Relaxed point defects in NbLiO3 (R3c)

Each is one defect in a periodic cell, named by the atoms that it adds and removes. Nearby atoms may have rearranged, and its site needn't be the most stable one. Unless it was free, the lattice is the bulk crystal's, which may come from another functional.

O in place of one Nb atom (Li16Nb15O49, charge -2, atomic moments summing to 0.9 μB), loosely relaxed in r2SCAN:
80
Lattice="-5.1375 -8.8984 0 -10.275 0 0 -5.1375 -2.9661 -9.2571" pbc="T T T"
O -15.327 -3.261 -8.717
O -16.114 -10.331 -8.35
O -13.841 -8.77 -8.354
O -16.272 -7.589 -8.368
O -11.17 -7.414 -8.358
O -13.529 -5.877 -8.37
O -8.242 -5.781 -8.4
O -13.999 -3.223 -8.352
O -8.573 -3.149 -8.396
O -11.093 -9.985 -8.309
O -8.661 -8.707 -8.338
O -5.747 -4.352 -8.326
O -11.315 -4.286 -8.349
Li -12.83 -10.389 -7.682
Li -18.059 -10.343 -7.6
Li -15.326 -6.024 -7.566
Li -10.191 -5.939 -7.602
Nb -10.377 -8.96 -6.99
Nb -15.419 -8.912 -6.933
Nb -12.847 -4.541 -6.908
Nb -7.757 -4.402 -6.919
O -14.429 -10.273 -6.062
O -9.285 -10.268 -6.079
O -17.103 -9.065 -6.069
O -9.615 -7.236 -6.103
O -6.701 -5.77 -6.081
O -9.387 -4.566 -6.083
O -12.222 -2.911 -6.132
O -6.978 -2.869 -6.113
O -14.737 -7.36 -6.048
O -11.9 -5.851 -6.013
O -14.519 -4.639 -6.014
O -11.985 -9.012 -5.935
Li -7.761 -7.398 -5.364
Li -10.333 -2.991 -5.28
Li -5.129 -2.959 -5.333
Li -12.867 -7.424 -5.228
Nb -12.857 -10.357 -4.608
Nb -7.74 -10.369 -4.639
Nb -10.245 -6.041 -4.621
Nb -5.155 -5.952 -4.6
O -8.443 -8.83 -3.779
O -13.723 -6.106 -3.763
O -8.566 -6.1 -3.769
O -10.957 -4.425 -3.833
O -8.678 -2.913 -3.839
O -11.199 -1.702 -3.806
O -13.542 -8.855 -3.69
O -11.249 -7.333 -3.713
O -6.139 -7.304 -3.736
O -5.833 -4.408 -3.718
O -3.582 -2.85 -3.747
O -6.038 -1.678 -3.732
Li -10.298 -8.914 -2.998
Li -7.721 -4.479 -2.994
Li -12.791 -4.439 -3.05
Li -15.41 -8.925 -2.535
Nb -10.247 -3.003 -2.357
Nb -7.7 -7.453 -2.292
Nb -12.889 -7.408 -2.267
Nb -5.146 -2.984 -2.299
O -9.489 -1.546 -1.606
O -6.834 -8.83 -1.516
O -14.505 -7.494 -1.486
O -11.953 -3.145 -1.457
O -11.874 -8.797 -1.368
O -9.419 -7.59 -1.416
O -12.13 -5.856 -1.41
O -7.013 -5.866 -1.414
O -9.265 -4.373 -1.446
O -4.151 -4.32 -1.401
O -6.829 -3.13 -1.44
O -4.466 -1.435 -1.411
Li -10.255 -5.921 -0.72
Li -7.8 -1.478 -0.728
Li -2.503 -1.472 -0.733
Li -5.196 -6.136 -0.616
Nb -10.293 -8.886 -0.017
Nb -7.679 -4.471 -0.009
Nb -12.806 -4.448 -0.024

O in place of one Nb atom (Li16Nb15O49, charge -4, atomic moments summing to 0.9 μB), loosely relaxed in r2SCAN:
80
Lattice="-5.1375 -8.8984 0 -10.275 0 0 -5.1375 -2.9661 -9.2571" pbc="T T T"
O -11.288 -10.097 -8.613
O -8.734 -8.864 -8.461
O -13.835 -8.767 -8.379
O -16.336 -7.632 -8.367
O -11.18 -7.532 -8.365
O -13.549 -5.9 -8.357
O -6.298 -4.619 -8.351
O -11.182 -4.381 -8.369
O -8.606 -3.156 -8.367
O -16.079 -10.35 -8.349
O -8.51 -6.012 -8.327
O -13.46 -3.164 -8.312
O -10.526 -10.998 -8.002
Li -17.98 -10.399 -7.693
Li -15.393 -5.925 -7.688
Li -13.005 -10.414 -7.6
Li -10.321 -5.924 -7.553
Nb -10.245 -8.967 -7.03
Nb -15.421 -8.892 -6.95
Nb -7.562 -4.503 -7.034
Nb -12.916 -4.341 -7.002
O -14.41 -10.282 -6.085
O -11.923 -9.159 -6.116
O -9.586 -7.476 -6.1
O -14.694 -7.375 -6.068
O -11.818 -5.835 -6.114
O -9.393 -4.701 -6.103
O -14.567 -4.603 -6.058
O -6.998 -2.934 -6.063
O -9.189 -10.234 -5.975
O -17.054 -9.055 -6.027
O -6.727 -5.887 -5.975
O -12.104 -2.929 -5.953
Li -12.759 -7.39 -5.357
Li -5.126 -2.94 -5.365
Li -7.767 -7.42 -5.265
Li -10.236 -3.042 -5.341
Nb -10.301 -5.885 -4.736
Nb -15.413 -5.945 -4.628
Nb -12.826 -1.5 -4.597
Nb -7.706 -1.518 -4.645
O -13.493 -8.885 -3.777
O -8.398 -8.839 -3.754
O -11.267 -7.325 -3.843
O -13.69 -6.089 -3.812
O -8.614 -6.146 -3.81
O -10.966 -4.401 -3.763
O -8.68 -2.906 -3.792
O -6.008 -1.682 -3.762
O -6.087 -7.286 -3.713
O -5.814 -4.403 -3.722
O -3.539 -2.863 -3.707
O -11.135 -1.648 -3.717
Li -10.287 -8.855 -3.062
Li -12.815 -4.466 -3.027
Li -7.736 -4.526 -3.04
Li -15.417 -8.893 -2.54
Nb -12.815 -7.413 -2.347
Nb -7.72 -7.421 -2.307
Nb -5.149 -2.954 -2.304
Nb -10.268 -2.945 -2.298
O -14.448 -7.498 -1.574
O -11.807 -8.802 -1.457
O -6.813 -8.776 -1.537
O -12.114 -5.867 -1.453
O -7.022 -5.816 -1.466
O -4.163 -4.359 -1.454
O -9.518 -1.512 -1.522
O -9.411 -7.574 -1.42
O -9.279 -4.36 -1.443
O -11.983 -3.168 -1.411
O -6.811 -3.103 -1.425
O -4.414 -1.447 -1.431
Li -5.128 -6.031 -0.853
Li -10.266 -5.936 -0.719
Li -2.277 -1.385 -0.641
Li -7.909 -1.237 -0.619
Nb -7.694 -4.423 -0.013
Nb -2.596 -4.443 -0.03
Nb -5.138 -0.043 -0.007

Li in place of one O atom (Li17Nb16O47, charge +1), loosely relaxed in r2SCAN:
80
Lattice="-5.1375 -8.8984 0 -10.275 0 0 -5.1375 -2.9661 -9.2571" pbc="T T T"
Nb -15.438 -11.815 -9.241
Nb -12.869 -7.431 -9.226
Nb -7.712 -7.426 -9.233
O -16.134 -10.298 -8.356
O -13.882 -8.783 -8.355
O -11.2 -7.672 -8.368
O -16.306 -7.573 -8.361
O -13.545 -5.855 -8.365
O -8.366 -5.848 -8.358
O -11.314 -4.307 -8.376
O -8.712 -8.75 -8.32
O -6.104 -4.089 -8.338
O -13.823 -3.083 -8.313
O -8.637 -3.098 -8.34
Li -10.271 -5.94 -7.682
Li -17.999 -10.376 -7.647
Li -15.429 -5.921 -7.637
Li -12.997 -10.357 -7.523
Nb -7.729 -4.423 -6.965
Li -5.127 -3.081 -6.99
Nb -15.449 -8.87 -6.922
Nb -10.274 -8.912 -6.894
Nb -12.819 -4.467 -6.924
O -9.384 -10.399 -6.082
O -14.44 -10.235 -6.052
O -17.145 -9.072 -6.064
O -11.986 -9.113 -6.099
O -11.869 -5.825 -6.053
O -6.701 -5.766 -6.084
O -14.547 -4.543 -6.057
O -12.164 -2.909 -6.053
O -6.943 -2.883 -6.067
O -14.751 -7.336 -6.049
O -9.594 -7.31 -6.049
O -9.389 -4.579 -6.048
Li -10.279 -2.93 -5.356
Li -12.862 -7.43 -5.325
Li -7.678 -7.39 -5.313
Li -5.16 -2.945 -4.903
Nb -10.214 -5.939 -4.68
Nb -5.158 -5.9 -4.624
Nb -7.709 -1.491 -4.61
Nb -2.587 -1.484 -4.632
O -13.528 -8.831 -3.756
O -8.411 -8.836 -3.753
O -6.157 -7.27 -3.773
O -13.753 -6.095 -3.755
O -8.699 -2.871 -3.794
O -11.2 -1.661 -3.764
O -11.29 -7.276 -3.726
O -8.582 -6.083 -3.741
O -11.009 -4.389 -3.724
O -5.813 -4.374 -3.694
O -3.59 -2.824 -3.701
O -6.05 -1.659 -3.673
Li -15.426 -8.9 -3.248
Li -10.281 -8.88 -3.003
Li -12.906 -4.45 -3.014
Li -7.69 -4.43 -2.982
Nb -12.782 -7.377 -2.358
Nb -10.349 -3.105 -2.393
Nb -7.727 -7.408 -2.307
Nb -5.129 -2.942 -2.225
O -9.528 -1.446 -1.571
O -11.883 -8.766 -1.409
O -6.724 -8.76 -1.449
O -9.412 -7.589 -1.429
O -14.521 -7.512 -1.422
O -7.025 -5.899 -1.391
O -12.144 -5.848 -1.42
O -9.274 -4.338 -1.435
O -4.122 -4.325 -1.403
O -6.807 -3.168 -1.384
O -11.953 -3.082 -1.388
O -4.451 -1.409 -1.369
Li -10.276 -5.918 -0.679
Li -5.136 -5.871 -0.726
Li -7.602 -1.546 -0.706
Li -2.559 -1.439 -0.668
Nb -10.097 -0.123 -0.33

Li in place of one O atom (Li17Nb16O47, charge +3), loosely relaxed in r2SCAN:
80
Lattice="-5.1375 -8.8984 0 -10.275 0 0 -5.1375 -2.9661 -9.2571" pbc="T T T"
Nb -15.429 -11.791 -9.237
Nb -12.883 -7.45 -9.225
Nb -7.735 -7.422 -9.227
O -13.887 -8.792 -8.357
O -8.787 -8.794 -8.364
O -11.181 -7.759 -8.351
O -16.33 -7.583 -8.361
O -13.519 -5.888 -8.351
O -8.374 -5.848 -8.352
O -11.335 -4.28 -8.385
O -6.101 -4.135 -8.378
O -16.147 -10.291 -8.349
O -13.896 -3.076 -8.338
O -8.637 -3.104 -8.326
Li -18.043 -10.391 -7.662
Li -10.299 -5.852 -7.726
Li -15.434 -5.941 -7.629
Li -13.076 -10.349 -7.477
Li -5.098 -3.113 -7.016
Nb -15.471 -8.859 -6.92
Nb -12.807 -4.464 -6.924
Nb -7.751 -4.421 -6.927
Nb -10.21 -8.746 -6.84
O -9.401 -10.329 -6.13
O -11.927 -9.102 -6.116
O -11.828 -5.83 -6.069
O -6.704 -5.755 -6.083
O -14.536 -4.548 -6.059
O -12.181 -2.9 -6.055
O -6.932 -2.873 -6.098
O -14.432 -10.215 -6.044
O -17.144 -9.062 -6.037
O -14.765 -7.331 -6.05
O -9.488 -7.301 -5.962
O -9.395 -4.598 -6.026
Li -10.277 -2.908 -5.404
Li -12.885 -7.427 -5.336
Li -7.618 -7.373 -5.275
Li -5.154 -2.916 -4.927
Nb -10.27 -5.925 -4.59
Nb -5.149 -5.876 -4.631
Nb -7.706 -1.487 -4.615
Nb -2.58 -1.48 -4.619
O -13.512 -8.826 -3.762
O -6.182 -7.234 -3.771
O -8.713 -2.87 -3.802
O -8.402 -8.837 -3.732
O -11.265 -7.278 -3.728
O -13.757 -6.113 -3.746
O -8.625 -6.059 -3.685
O -11.06 -4.389 -3.739
O -5.806 -4.359 -3.7
O -3.592 -2.812 -3.717
O -11.196 -1.659 -3.719
O -6.052 -1.653 -3.678
Li -15.435 -8.847 -3.449
Li -10.281 -8.89 -2.975
Li -12.961 -4.452 -3.013
Li -7.667 -4.419 -2.992
Nb -10.336 -3.136 -2.404
Nb -12.841 -7.389 -2.318
Nb -7.729 -7.403 -2.306
Nb -5.131 -2.92 -2.241
O -9.361 -1.578 -1.517
O -11.879 -8.751 -1.42
O -6.691 -8.756 -1.401
O -14.56 -7.561 -1.389
O -9.4 -7.583 -1.415
O -12.185 -5.86 -1.417
O -7.021 -5.91 -1.384
O -9.282 -4.363 -1.434
O -4.09 -4.292 -1.421
O -6.784 -3.204 -1.362
O -11.895 -3.101 -1.361
O -4.463 -1.395 -1.367
Li -5.115 -5.829 -0.857
Li -10.306 -5.93 -0.658
Li -7.518 -1.56 -0.692
Li -2.592 -1.448 -0.648
Nb -10.101 -0.307 -0.435

Li in place of one O atom (Li17Nb16O47, charge +2, atomic moments summing to 0.7 μB), loosely relaxed in r2SCAN:
80
Lattice="-5.1375 -8.8984 0 -10.275 0 0 -5.1375 -2.9661 -9.2571" pbc="T T T"
Nb -15.432 -11.805 -9.236
Nb -12.877 -7.443 -9.229
Nb -7.717 -7.416 -9.232
O -16.136 -10.292 -8.355
O -13.884 -8.787 -8.355
O -8.742 -8.771 -8.353
O -11.19 -7.711 -8.367
O -16.316 -7.574 -8.357
O -13.531 -5.872 -8.36
O -8.371 -5.844 -8.352
O -11.319 -4.297 -8.38
O -6.105 -4.106 -8.355
O -13.847 -3.091 -8.327
O -8.633 -3.099 -8.333
Li -18.01 -10.383 -7.66
Li -10.288 -5.909 -7.699
Li -15.427 -5.926 -7.627
Li -13.034 -10.352 -7.502
Li -5.114 -3.091 -6.999
Nb -15.456 -8.865 -6.919
Nb -10.25 -8.849 -6.879
Nb -12.814 -4.462 -6.924
Nb -7.74 -4.417 -6.939
O -9.386 -10.372 -6.104
O -14.435 -10.227 -6.051
O -17.148 -9.069 -6.058
O -11.961 -9.112 -6.107
O -11.85 -5.83 -6.064
O -6.706 -5.76 -6.083
O -14.543 -4.55 -6.063
O -12.17 -2.906 -6.053
O -6.938 -2.882 -6.075
O -14.755 -7.332 -6.048
O -9.552 -7.31 -6.023
O -9.393 -4.581 -6.033
Li -10.281 -2.916 -5.372
Li -12.869 -7.427 -5.333
Li -7.654 -7.383 -5.295
Li -5.163 -2.927 -4.91
Nb -10.243 -5.938 -4.64
Nb -5.154 -5.89 -4.623
Nb -7.713 -1.489 -4.609
Nb -2.581 -1.484 -4.625
O -13.525 -8.827 -3.757
O -8.409 -8.833 -3.751
O -6.172 -7.254 -3.775
O -8.706 -2.874 -3.798
O -11.282 -7.28 -3.727
O -13.756 -6.098 -3.748
O -8.604 -6.078 -3.717
O -11.03 -4.39 -3.73
O -5.809 -4.365 -3.698
O -3.592 -2.816 -3.71
O -11.197 -1.66 -3.745
O -6.053 -1.654 -3.676
Li -15.434 -8.874 -3.303
Li -10.279 -8.885 -2.99
Li -12.93 -4.448 -3.013
Li -7.676 -4.427 -2.986
Nb -10.341 -3.114 -2.397
Nb -12.804 -7.379 -2.341
Nb -7.726 -7.407 -2.304
Nb -5.13 -2.932 -2.233
O -9.453 -1.498 -1.545
O -11.883 -8.756 -1.412
O -6.705 -8.769 -1.444
O -9.405 -7.589 -1.424
O -14.539 -7.535 -1.413
O -12.165 -5.853 -1.416
O -7.023 -5.904 -1.391
O -9.281 -4.349 -1.435
O -4.109 -4.307 -1.411
O -6.802 -3.184 -1.376
O -11.929 -3.094 -1.376
O -4.457 -1.4 -1.368
Li -5.12 -5.848 -0.789
Li -10.289 -5.931 -0.665
Li -7.562 -1.551 -0.695
Li -2.576 -1.444 -0.666
Nb -10.106 -0.2 -0.371

Li in place of one Nb atom (Li17Nb15O48, charge -4), relaxed in r2SCAN:
80
Lattice="-5.1375 -8.8984 0 -10.275 0 0 -5.1375 -2.9661 -9.2571" pbc="T T T"
Nb -12.83 -7.407 -9.246
Nb -7.725 -7.408 -9.248
Nb -10.274 -2.983 -9.248
Li -5.136 -2.96 -9.236
O -16.103 -10.328 -8.353
O -13.83 -8.784 -8.361
O -8.649 -8.791 -8.352
O -16.3 -7.589 -8.363
O -11.172 -7.531 -8.37
O -8.436 -5.912 -8.362
O -11.214 -4.35 -8.369
O -8.611 -3.098 -8.353
O -10.975 -10.183 -8.339
O -13.563 -5.912 -8.346
O -6.24 -4.409 -8.336
O -13.612 -3.199 -8.338
Li -18.023 -10.428 -7.687
Li -12.784 -10.394 -7.697
Li -15.434 -5.877 -7.699
Li -10.275 -5.928 -7.549
Nb -10.335 -9.033 -7.007
Nb -7.558 -4.43 -7.008
Nb -12.938 -4.332 -7.011
Nb -15.416 -8.896 -6.935
O -9.614 -7.366 -6.102
O -11.848 -5.783 -6.103
O -9.364 -4.638 -6.105
O -14.438 -10.266 -6.042
O -9.268 -10.295 -6.034
O -17.082 -9.051 -6.038
O -11.978 -9.058 -6.003
O -14.711 -7.376 -6.037
O -6.714 -5.846 -6.002
O -14.559 -4.616 -6.025
O -12.134 -2.891 -6.003
O -6.99 -2.881 -6.03
Li -7.801 -7.395 -5.321
Li -12.776 -7.34 -5.32
Li -10.249 -3.058 -5.323
Li -5.136 -2.961 -5.304
Nb -10.274 -5.932 -4.771
Nb -12.85 -10.369 -4.616
Nb -5.149 -5.942 -4.616
Nb -12.831 -1.49 -4.616
O -8.42 -8.848 -3.758
O -11.294 -7.271 -3.794
O -13.726 -6.083 -3.761
O -8.604 -6.14 -3.793
O -10.927 -4.378 -3.79
O -8.674 -2.871 -3.762
O -13.545 -8.863 -3.711
O -6.104 -7.302 -3.712
O -5.827 -4.397 -3.71
O -3.557 -2.85 -3.717
O -6.027 -1.659 -3.72
O -11.171 -1.635 -3.721
Li -10.307 -8.826 -3.036
Li -12.77 -4.459 -3.036
Li -7.755 -4.513 -3.031
Li -15.409 -8.898 -2.688
Nb -12.85 -7.401 -2.305
Nb -7.714 -7.43 -2.307
Nb -10.265 -2.967 -2.306
Nb -5.141 -2.963 -2.281
O -6.782 -8.766 -1.482
O -14.476 -7.544 -1.485
O -9.571 -1.489 -1.487
O -11.824 -8.786 -1.441
O -9.413 -7.581 -1.43
O -12.133 -5.856 -1.427
O -7.03 -5.85 -1.434
O -9.275 -4.357 -1.433
O -4.176 -4.35 -1.409
O -11.971 -3.159 -1.435
O -6.816 -3.101 -1.405
O -4.416 -1.445 -1.405
Li -10.272 -5.929 -0.722
Li -5.186 -6.124 -0.645
Li -2.37 -1.425 -0.638
Li -7.85 -1.338 -0.648

Li in place of one Nb atom (Li17Nb15O48, charge -3, atomic moments summing to 0.8 μB), loosely relaxed in r2SCAN:
80
Lattice="-5.1375 -8.8984 0 -10.275 0 0 -5.1375 -2.9661 -9.2571" pbc="T T T"
Nb -12.835 -7.411 -9.251
Nb -7.717 -7.414 -9.255
Nb -10.274 -2.969 -9.255
O -16.101 -10.325 -8.352
O -13.832 -8.784 -8.363
O -8.656 -8.791 -8.357
O -16.298 -7.594 -8.365
O -11.167 -7.543 -8.378
O -8.428 -5.916 -8.354
O -11.219 -4.337 -8.36
O -10.986 -10.211 -8.339
O -13.546 -5.915 -8.336
O -6.213 -4.418 -8.344
O -13.6 -3.198 -8.34
O -8.615 -3.114 -8.348
Li -18.011 -10.415 -7.679
Li -12.814 -10.396 -7.692
Li -15.415 -5.901 -7.696
Li -10.299 -5.935 -7.584
Nb -10.348 -9.056 -7.052
Nb -7.526 -4.431 -7.034
Nb -12.927 -4.343 -6.993
Nb -15.414 -8.891 -6.932
O -14.429 -10.265 -6.052
O -9.604 -7.35 -6.114
O -11.832 -5.773 -6.101
O -9.356 -4.668 -6.103
O -9.271 -10.276 -6.039
O -17.083 -9.052 -6.038
O -11.965 -9.054 -6.006
O -14.71 -7.367 -6.042
O -6.708 -5.842 -6.004
O -14.55 -4.609 -6.022
O -12.138 -2.891 -5.997
O -6.999 -2.889 -6.031
Li -12.793 -7.351 -5.322
Li -7.777 -7.389 -5.317
Li -10.262 -3.036 -5.327
Li -5.136 -2.954 -5.287
Nb -10.298 -5.919 -4.697
Nb -12.855 -10.367 -4.617
Nb -5.149 -5.942 -4.613
Nb -12.83 -1.478 -4.61
O -8.425 -8.828 -3.767
O -11.276 -7.298 -3.794
O -13.717 -6.095 -3.765
O -8.613 -6.118 -3.787
O -10.956 -4.378 -3.776
O -8.696 -2.879 -3.78
O -13.544 -8.862 -3.713
O -6.11 -7.296 -3.712
O -5.819 -4.397 -3.711
O -3.564 -2.835 -3.721
O -6.036 -1.664 -3.722
O -11.174 -1.635 -3.72
Li -10.303 -8.854 -3.019
Li -7.741 -4.497 -3.021
Li -12.804 -4.447 -3.021
Li -15.413 -8.897 -2.702
Nb -12.873 -7.408 -2.295
Nb -7.708 -7.433 -2.299
Nb -5.142 -2.961 -2.277
Nb -10.262 -2.949 -2.293
O -6.781 -8.768 -1.476
O -14.484 -7.547 -1.468
O -9.566 -1.478 -1.482
O -11.834 -8.786 -1.434
O -9.412 -7.579 -1.428
O -12.134 -5.864 -1.431
O -7.028 -5.853 -1.433
O -9.277 -4.35 -1.431
O -4.166 -4.346 -1.415
O -11.968 -3.154 -1.43
O -6.821 -3.107 -1.408
O -4.423 -1.437 -1.408
Li -5.192 -6.11 -0.657
Li -10.271 -5.926 -0.716
Li -7.837 -1.357 -0.655
Li -2.38 -1.431 -0.651
Li -15.392 -8.898 -0.014

Nb in place of one O atom (Li16Nb17O47, charge +1, atomic moments summing to 1.7 μB), loosely relaxed in r2SCAN:
80
Lattice="-5.1375 -8.8984 0 -10.275 0 0 -5.1375 -2.9661 -9.2571" pbc="T T T"
Nb -15.419 -11.818 -9.228
Nb -17.97 -7.458 -9.249
O -11.179 -7.708 -8.443
O -8.429 -5.883 -8.362
O -11.268 -4.327 -8.364
O -6.146 -4.3 -8.379
O -13.733 -3.176 -8.363
O -16.12 -10.303 -8.33
O -13.866 -8.802 -8.342
O -8.663 -8.774 -8.336
O -16.295 -7.58 -8.35
O -13.539 -5.916 -8.297
O -8.624 -3.108 -8.337
Li -15.433 -5.947 -7.67
Li -10.33 -5.95 -7.709
Li -17.957 -10.336 -7.629
Li -13.055 -10.367 -7.518
Nb -5.196 -2.783 -7.222
Nb -10.399 -8.867 -7.041
Nb -7.751 -4.543 -7.018
Nb -12.789 -4.408 -6.95
Nb -15.434 -8.869 -6.904
O -12.003 -9.075 -6.054
O -11.837 -5.837 -6.079
O -6.961 -2.868 -6.093
O -9.266 -10.346 -6.021
O -14.439 -10.241 -6.019
O -17.092 -9.063 -6.008
O -9.54 -7.398 -5.966
O -14.744 -7.326 -6.032
O -6.703 -5.78 -6.041
O -9.39 -4.614 -6.046
O -14.553 -4.493 -6.016
O -12.134 -2.913 -6.01
Li -12.873 -7.396 -5.338
Li -7.694 -7.419 -5.312
Li -10.264 -2.974 -5.309
Li -5.085 -2.991 -4.782
Nb -10.254 -5.99 -4.719
Nb -7.733 -10.364 -4.588
Nb -5.143 -5.903 -4.6
Nb -7.711 -1.476 -4.593
O -13.724 -6.08 -3.771
O -8.677 -2.865 -3.763
O -13.528 -8.824 -3.722
O -8.408 -8.824 -3.731
O -11.275 -7.29 -3.725
O -6.146 -7.259 -3.744
O -8.589 -6.073 -3.716
O -10.936 -4.409 -3.743
O -5.806 -4.378 -3.655
O -11.161 -1.673 -3.727
O -6.029 -1.669 -3.685
O -3.553 -2.817 -3.643
Li -15.435 -8.88 -3.388
Li -10.28 -8.899 -3.007
Li -12.844 -4.441 -3.029
Li -7.706 -4.428 -3.023
Nb -12.783 -7.386 -2.353
Nb -10.326 -3.039 -2.373
Nb -7.791 -7.325 -2.341
Nb -5.152 -2.929 -2.188
O -6.811 -8.77 -1.474
O -14.534 -7.434 -1.478
O -11.884 -8.752 -1.402
O -9.432 -7.569 -1.411
O -7.014 -5.881 -1.41
O -12.144 -5.838 -1.423
O -9.265 -4.378 -1.427
O -4.129 -4.302 -1.385
O -11.935 -3.128 -1.398
O -9.486 -1.549 -1.435
O -4.449 -1.385 -1.372
O -6.817 -3.124 -1.339
Li -5.155 -5.805 -0.793
Li -10.297 -5.928 -0.675
Li -7.683 -1.473 -0.652
Li -2.577 -1.475 -0.702
Nb -15.403 -8.877 -0.475
Nb -7.819 -4.453 -0.01

Nb in place of one O atom (Li16Nb17O47, charge +3), loosely relaxed in r2SCAN:
80
Lattice="-5.1375 -8.8984 0 -10.275 0 0 -5.1375 -2.9661 -9.2571" pbc="T T T"
Nb -15.425 -11.801 -9.236
Nb -17.978 -7.482 -9.247
O -11.171 -7.715 -8.418
O -16.307 -7.584 -8.351
O -8.424 -5.876 -8.368
O -11.296 -4.309 -8.364
O -6.141 -4.241 -8.376
O -16.123 -10.294 -8.333
O -13.876 -8.801 -8.343
O -8.694 -8.773 -8.321
O -13.522 -5.916 -8.287
O -13.787 -3.16 -8.33
O -8.636 -3.114 -8.333
Li -10.34 -5.928 -7.77
Li -15.437 -5.954 -7.683
Li -17.952 -10.331 -7.62
Li -13.086 -10.362 -7.517
Nb -5.185 -2.815 -7.227
Nb -10.382 -8.778 -6.985
Nb -7.814 -4.559 -7.017
Nb -15.437 -8.866 -6.905
Nb -12.745 -4.445 -6.924
O -6.925 -2.89 -6.16
O -11.985 -9.082 -6.057
O -11.812 -5.868 -6.074
O -6.695 -5.745 -6.059
O -9.327 -10.352 -6.025
O -14.417 -10.233 -6.024
O -17.094 -9.079 -6.008
O -14.759 -7.312 -6.044
O -9.411 -4.618 -6.035
O -14.522 -4.435 -6.028
O -12.14 -2.916 -6.013
O -9.494 -7.391 -5.945
Li -12.898 -7.397 -5.345
Li -7.656 -7.42 -5.307
Li -10.259 -2.94 -5.324
Li -5.057 -2.966 -4.774
Nb -10.257 -5.984 -4.666
Nb -7.722 -10.366 -4.585
Nb -5.15 -5.892 -4.608
Nb -7.719 -1.476 -4.577
O -13.72 -6.103 -3.787
O -8.684 -2.878 -3.784
O -13.536 -8.849 -3.711
O -8.387 -8.825 -3.723
O -11.265 -7.314 -3.727
O -6.154 -7.234 -3.748
O -8.587 -6.058 -3.706
O -10.958 -4.429 -3.722
O -5.791 -4.366 -3.663
O -11.159 -1.681 -3.715
O -6.043 -1.678 -3.688
O -3.548 -2.801 -3.637
Li -15.454 -8.86 -3.512
Li -10.262 -8.932 -3.009
Li -12.887 -4.44 -3.035
Li -7.681 -4.408 -3.021
Nb -12.776 -7.376 -2.355
Nb -10.333 -3.06 -2.371
Nb -7.799 -7.311 -2.341
Nb -5.152 -2.935 -2.186
O -6.79 -8.779 -1.476
O -14.545 -7.44 -1.469
O -11.907 -8.741 -1.39
O -9.43 -7.567 -1.409
O -7.013 -5.895 -1.388
O -12.148 -5.845 -1.42
O -9.268 -4.385 -1.424
O -4.114 -4.302 -1.386
O -11.916 -3.124 -1.384
O -9.441 -1.592 -1.388
O -4.473 -1.377 -1.374
O -6.81 -3.149 -1.33
Li -5.159 -5.8 -0.789
Li -10.297 -5.929 -0.65
Li -2.603 -1.48 -0.723
Nb -15.379 -8.934 -0.566
Li -7.635 -1.498 -0.628
Nb -7.831 -4.457 -0.011

Nb in place of one O atom (Li16Nb17O47, charge +5), loosely relaxed in r2SCAN:
80
Lattice="-5.1375 -8.8984 0 -10.275 0 0 -5.1375 -2.9661 -9.2571" pbc="T T T"
Nb -12.96 -7.374 -9.254
Nb -15.449 -11.797 -9.208
O -13.866 -8.754 -8.36
O -8.64 -8.832 -8.4
O -16.301 -7.567 -8.35
O -16.103 -10.277 -8.306
O -11.176 -7.549 -8.316
O -13.557 -5.885 -8.277
O -8.444 -5.947 -8.327
O -11.392 -4.26 -8.344
O -8.688 -3.182 -8.269
O -13.909 -3.133 -8.256
O -6.167 -4.149 -8.245
Li -10.385 -5.794 -7.775
Li -13.158 -10.365 -7.717
Li -17.93 -10.405 -7.621
Li -15.441 -5.907 -7.644
Nb -10.072 -8.595 -7.16
Nb -7.828 -4.637 -6.958
Nb -5.307 -2.715 -7.035
Nb -15.421 -8.831 -6.923
Nb -12.817 -4.431 -6.902
O -11.542 -9.872 -6.826
O -9.177 -10.294 -6.162
O -14.296 -10.183 -6.06
O -14.732 -7.305 -6.02
O -6.735 -5.886 -6.045
O -11.876 -5.819 -6.009
O -9.463 -4.617 -6.009
O -14.653 -4.394 -6.049
O -12.149 -2.924 -5.996
O -17.016 -9.064 -5.947
O -9.547 -7.344 -5.925
O -6.956 -3.188 -5.871
Li -10.276 -2.884 -5.42
Li -7.684 -7.454 -5.226
Li -12.966 -7.254 -5.233
Li -5.077 -3.164 -4.679
Nb -10.302 -5.87 -4.589
Nb -5.216 -5.935 -4.593
Nb -7.699 -1.602 -4.625
Nb -2.57 -1.483 -4.577
Li -15.356 -8.873 -3.752
O -13.391 -8.844 -3.848
O -13.77 -6.123 -3.766
O -8.377 -8.833 -3.708
O -11.261 -7.296 -3.727
O -6.156 -7.274 -3.677
O -8.626 -6.073 -3.687
O -11.012 -4.382 -3.652
O -8.683 -2.851 -3.708
O -3.553 -2.801 -3.651
O -11.136 -1.658 -3.707
O -5.99 -1.69 -3.74
O -5.791 -4.451 -3.556
Li -10.258 -8.919 -3.053
Li -12.961 -4.464 -3.069
Li -7.691 -4.44 -2.963
Nb -12.758 -7.409 -2.377
Nb -7.816 -7.346 -2.3
Nb -10.335 -2.995 -2.331
Nb -5.157 -2.877 -2.173
O -14.542 -7.477 -1.458
O -11.927 -8.753 -1.378
O -9.447 -7.57 -1.379
O -7.058 -5.889 -1.365
O -12.152 -5.846 -1.446
O -9.285 -4.326 -1.412
O -4.091 -4.252 -1.402
O -6.813 -8.742 -1.321
Li -5.167 -5.79 -1.34
O -6.816 -3.122 -1.33
O -11.924 -3.041 -1.313
O -9.458 -1.551 -1.333
O -4.471 -1.352 -1.338
Li -10.279 -5.922 -0.677
Li -7.638 -1.495 -0.613
Li -2.64 -1.407 -0.636
Nb -15.358 -8.903 -0.487
Nb -12.767 -4.442 -0.082
